Relaxed surfaces of CaBi2O4 (P1)

Miller indices refer to the conventional cell with roughly a = 7.2 Å, b = 7.3 Å, c = 9.9 Å, alpha = 102.0°, beta = 94.0°, gamma = 108.1°. A slab's termination, or an adsorbate's site, needn't be the most stable one. Unless it was free, the lattice is the bulk crystal's, which may come from another functional.

A (001) slab (16 Bi, 8 Ca and 32 O atoms), relaxed in r2SCAN with the first 21 atoms held:
56
Lattice="7.2456 0 0 -2.2671 6.9403 0 0 0 31.3035" pbc="T T F"
O -0.219 5.698 12.269
O 3.944 1.263 12.375
O 4.609 4.134 12.956
Bi 1.979 6.092 13.174
O 1.74 3.603 13.289
O 4.169 6.919 13.539
Bi -0.024 2.123 13.658
Bi 3.44 2.573 13.939
Bi -1.448 5.666 13.968
O 1.653 0.974 14.204
Bi 1.124 3.836 17.1
O 2.875 5.321 17.125
Bi 5.844 0.588 17.17
Bi 4.573 4.096 17.513
O -2.004 6.25 17.481
Bi 2.128 0.394 17.777
O 2.813 2.737 17.796
O 0.285 1.896 17.869
O 0.449 5.019 18.649
O 5.098 0.781 19.072
O 4.479 4.212 19.532
O 5.829 0.736 7.467
Bi -0.606 2.949 7.552
Bi 1.775 6.067 7.56
Bi -2.009 6.485 7.88
O 1.041 1.716 8.013
O 3.47 5.03 8.212
Bi 3.18 2.51 8.294
O 0.594 4.516 8.522
O 3.502 0.449 9.11
O 5.454 2.967 9.267
O -2.088 6.569 9.914
O 2.703 2.89 10.217
Ca 5.537 0.943 10.535
Ca 4.308 4.535 10.693
Ca 0.855 4.076 10.796
Ca 1.946 0.75 10.961
O 2.469 5.747 11.245
O 0.072 2.027 11.614
O 1.97 0.532 19.79
Ca 2.551 5.555 20.105
Ca 0.048 1.674 20.337
Ca 3.589 2.159 20.305
Ca -0.98 5.323 20.582
O 1.737 3.375 20.812
O 4.362 6.569 21.217
O -0.927 3.274 21.844
O 1.002 5.816 21.958
O 3.906 1.734 22.557
Bi 1.297 3.702 22.756
O 1.049 1.211 22.888
O 3.471 4.517 23.088
Bi 4.264 6.668 23.241
Bi 2.743 0.169 23.534
Bi 5.104 3.278 23.548
O -1.296 5.497 23.662
